Relaxed structures: amorphous Hf69Ba31 oxide

A learned potential made each cell by melting and quenching, and DFT then relaxed it at 0 K.

A cell of the glass, with its volume free (Ba12Hf26O64), relaxed in r2SCAN+rVV10:
102
Lattice="11.6095 0 0 0 11.6095 0 0 0 11.6095" pbc="T T T"
Hf 11.302 8.812 0.043
Ba 4.872 4.508 0.053
O 5.719 7.125 0.146
Hf 9.555 5.653 0.672
O 6.72 2.81 0.935
O 1.218 7.672 0.88
Ba 10.602 1.108 1.094
O 9.372 3.682 1.178
Hf 8.575 9.519 1.198
O 1.067 10.203 1.164
O 0.86 3.646 1.491
Hf 2.463 0.293 1.554
Hf 0.963 5.824 1.657
O 3.722 1.902 1.884
O 2.833 5.025 1.9
O 8.113 6.455 2.018
Hf 6.164 7.242 2.02
O 3.772 7.904 2.11
O 10.153 8.616 2.297
O 6.999 9.074 2.336
O 5.426 5.428 2.445
O 10.736 5.913 2.433
O 9.106 11.028 2.405
Hf 1.945 8.874 2.538
Hf 2.403 3.132 2.825
O 1.29 1.368 2.871
O 3.089 10.55 2.947
Ba 6.288 3.251 3.418
Hf 3.736 6.145 3.441
O 1.721 6.911 3.396
Hf 9.326 7.02 3.599
Hf 10.349 10.187 3.817
Ba 10.603 3.339 3.904
O 3.881 3.996 4.029
O 5.3 7.508 3.957
O 0.643 9.509 3.966
Ba 5.427 10.133 4.195
O 1.374 3.869 4.482
O 10.533 0.279 4.757
O 9.56 8.656 4.805
O 10.082 5.726 4.927
O 7.653 6.797 4.851
O 8.326 3.515 4.97
Ba 1.5 0.109 5.261
O 3.738 6.03 5.533
O 3.137 2.021 5.828
Hf 2.86 4.083 5.844
Hf 5.683 7.031 5.848
Ba 0.694 7.293 5.84
Hf 8.366 5.2 6.049
O 7.548 10.315 6.038
O 4.526 8.692 6.212
O 6.297 5.193 6.387
Ba 8.599 1.321 6.514
Hf 8.817 8.633 6.745
O 6.149 2.285 6.918
O 1.713 9.505 6.865
O 4.701 11.197 6.956
O 10.787 2.768 7.12
O 10.697 9.281 7.079
O 6.814 8.046 7.208
Hf 4.394 1.552 7.292
O 1.725 5.114 7.257
O 9.263 6.75 7.272
O 4.034 3.748 7.614
Hf 6.419 10.191 7.739
O 8.223 4.236 7.847
Hf 3.472 9.181 7.817
O 1.251 0.414 8.047
Hf 6.225 3.991 8.119
Hf 0.384 10.101 8.31
Hf 11.444 1.807 8.605
O 3.027 7.39 8.58
O 8.376 9.481 8.594
Ba 10.584 5.248 8.746
Hf 3.167 5.396 8.677
O 10.452 0.004 8.831
O 7.174 0.134 8.762
O 5.177 5.506 9.104
O 5.124 9.37 9.062
O 4.119 1.308 9.26
O 1.612 2.526 9.338
O 2.367 10.218 9.328
Ba 7.244 7.333 9.742
O 0.156 8.756 9.784
Hf 2.45 0.57 9.907
O 6.526 3.128 9.899
Hf 8.742 11.024 9.9
O 10.812 2.951 10.218
O 2.417 4.839 10.439
O 8.519 5.107 10.673
O 8.644 1.216 10.895
Hf 0.963 3.484 11.041
Ba 5.838 0.671 11.133
Ba 3.612 8.575 11.11
Hf 8.113 3.117 11.21
O 7.476 10.118 11.238
O 11.486 5.404 11.471
O 10.094 10.427 11.485
O 3.486 11.333 11.506
O 1.401 1.38 11.567
O 9.555 7.734 11.585

A cell of the glass, with its volume free (Ba12Hf26O64), relaxed in r2SCAN+rVV10:
102
Lattice="11.5773 0 0 0 11.5773 0 0 0 11.5773" pbc="T T T"
O 2.05 7.141 0.115
Ba 4.18 2.561 0.215
O 0.091 0.901 0.302
O 3.265 11.554 0.547
O 6.4 10.248 0.623
Ba 8.51 3.044 0.703
O 4.874 7.677 0.736
Hf 9.149 7.067 0.929
Hf 4.34 9.949 1.005
Hf 1.314 10.936 0.964
O 11.134 6.709 1.055
Hf 5.534 5.669 1.198
O 8.473 0.522 1.337
O 3.629 5.016 1.38
Hf 0.71 2.39 1.619
O 7.271 6.68 1.639
O 11.518 9.591 1.643
O 6.023 1.517 1.685
Hf 1.074 7.869 1.693
O 1.228 4.43 1.845
O 2.57 9.328 1.81
O 10.513 2.84 2.219
O 6.769 4.288 2.344
Hf 6.973 11.317 2.395
O 1.288 0.696 2.539
O 5.052 10.469 2.845
O 9.296 7.198 2.996
O 4 2.983 3.078
O 1.833 6.734 3.14
Hf 5.953 2.785 3.273
Hf 2.745 4.613 3.28
O 8.382 10.201 3.358
Ba 10.215 0.447 3.54
Ba 11.095 5.265 3.507
Hf 7.439 6.119 3.629
O 5.354 5.895 3.652
Ba 3.954 8.178 4.02
Ba 3.269 0.544 4.138
O 6.955 1.145 4.121
O 1.45 3.188 4.119
O 8.697 4.656 4.112
Hf 9.27 8.723 4.369
O 7.209 7.969 4.493
O 11.021 9.669 4.544
O 3.162 5.268 5.151
O 5.875 3.361 5.264
O 0.682 0.588 5.431
O 2.628 9.884 5.429
O 9.745 6.856 5.637
Hf 5.083 5.277 5.755
O 11.029 4.122 5.933
Hf 0.728 2.528 5.974
O 7.135 5.779 5.994
Hf 0.807 10.152 5.988
Hf 6.795 1.66 6.149
Hf 9.125 4.86 6.061
O 8.891 9.188 6.306
O 4.807 1.036 6.354
O 4.941 7.255 6.414
Hf 6.817 7.999 6.478
O 8.341 3.079 6.628
O 8.344 0.489 6.759
O 6.423 9.888 6.881
O 0.261 8.372 6.984
O 2.297 2.758 7.142
O 4.585 4.476 7.543
Hf 9.901 7.699 7.541
O 11.112 1.895 7.591
Hf 4.294 2.442 7.699
Ba 2.069 5.679 7.685
Ba 4.053 10.164 7.851
Hf 8.272 10.366 7.918
O 1.311 10.612 7.929
O 9.426 5.637 7.96
Hf 9.26 2.003 8.119
O 6.349 2.256 8.125
O 7.913 7.834 8.171
O 10.081 9.608 8.628
O 2.472 8.065 8.944
Ba 6.784 5.068 9.001
Hf 0.648 9.025 9.006
O 8.776 0.464 9.288
O 3.908 1.459 9.323
O 11.041 7.203 9.263
Ba 1.232 1.257 9.486
O 6.946 10.13 9.45
O 9.356 3.414 9.552
Hf 10.296 5.283 9.736
O 5.612 7.2 9.788
O 0.575 4.75 9.972
O 3.319 5.444 10.172
Ba 6.424 0.749 10.357
Hf 3.686 7.443 10.44
O 4.434 9.463 10.538
Hf 6.52 8.721 10.727
O 0.877 10.126 10.663
O 9.062 5.521 11.265
O 8.437 8.43 11.324
Ba 9.772 10.636 11.261
O 6.027 4.454 11.353
O 1.806 2.957 11.511
Hf 1.859 5.03 11.506

A cell of the glass, with its volume free (Ba12Hf26O64), relaxed in r2SCAN+rVV10:
102
Lattice="11.5938 0 0 0 11.5938 0 0 0 11.5938" pbc="T T T"
O 6.157 5.89 0.346
O 3.114 9.983 0.324
Hf 7.035 3.86 0.557
O 1.515 7.501 0.863
O 7.954 8.365 0.926
O 7.107 1.9 0.978
Ba 4.443 1.095 1.125
Ba 9.256 0.211 1.223
Hf 3.335 8.151 1.247
O 5.249 3.853 1.562
O 1.553 4.477 1.637
O 5.478 8.141 1.727
Hf 0.447 6.03 1.786
O 11.3 10.108 1.771
O 10.078 7.147 1.978
O 10.907 1.786 2.199
O 3.757 6.327 2.159
O 7.742 4.787 2.349
Hf 5.707 5.888 2.423
O 5.891 10.727 2.407
Hf 7.08 9.065 2.753
O 3.064 9.225 3.031
O 10.626 4.798 3.142
Hf 10.555 8.861 3.081
O 8.866 9.883 3.165
Ba 1.089 0.141 3.378
O 7.208 7.111 3.427
O 1.077 6.992 3.546
Hf 8.967 5.958 3.563
Ba 6.425 2.643 3.736
Hf 10.681 2.846 3.822
Hf 4.511 10.344 3.862
O 3.963 0.703 4.001
Ba 2.689 4.714 4.106
O 5.332 4.96 4.151
O 8.752 2.369 4.45
O 1.013 2.637 4.428
O 6.034 9.317 4.626
O 0.253 9.433 4.585
O 9.905 7.62 4.71
Hf 2.135 8.266 4.655
O 10.778 1.024 5.16
O 8.483 5.254 5.316
O 3.332 9.917 5.516
O 3.312 6.982 5.62
Ba 6.024 6.835 5.807
Hf 3.755 1.355 5.97
O 1.78 0.384 6.054
O 5.644 1.82 6.119
O 10.703 3.462 6.063
Hf 9.176 1.727 6.328
Hf 10.907 8.531 6.319
Hf 0.618 1.981 6.417
O 2.829 3.084 6.358
O 1.379 8.337 6.592
Hf 9.644 4.956 6.926
Ba 6.125 10.372 7.115
Hf 2.197 10.35 7.311
O 8.282 0.244 7.401
O 10.432 6.836 7.375
O 9.352 9.257 7.375
O 1.283 5.597 7.537
O 3.798 0.212 7.596
O 8.507 3.192 7.579
O 0.125 10.19 7.565
O 10.695 1.255 7.668
Hf 2.722 7.121 7.704
O 6.893 8.17 7.705
Ba 5.888 3.862 7.762
O 8.078 5.648 8.05
O 3.9 5.555 8.149
Hf 2.429 4.039 8.244
O 3.654 8.967 8.162
Hf 10 11.036 8.248
O 1.456 2.199 8.378
Hf 8.556 7.561 8.453
O 10.49 4.574 8.861
O 3.903 2.983 9.213
O 1.533 7.564 9.314
O 2.19 10.82 9.337
Hf 0.175 6.101 9.422
Hf 2.937 1.207 9.546
Hf 8.819 3.694 9.622
O 1.521 4.648 9.955
O 10.234 7.565 9.968
Ba 7.155 0.623 10.14
O 6.846 3.383 10.125
Hf 3.993 9.799 10.118
O 9.7 10.825 10.13
O 7.763 7.216 10.245
O 4.581 0.214 10.264
O 6.013 9.619 10.275
O 9.39 2.128 10.525
Ba 0.459 9.511 10.911
O 4.194 7.796 10.972
O 2.344 1.624 11.345
O 8.735 4.874 11.327
Ba 3.578 4.958 11.406
Hf 6.266 7.906 11.363
Ba 0.169 2.958 11.49
O 11.172 5.819 11.506
Hf 9.283 6.801 11.592
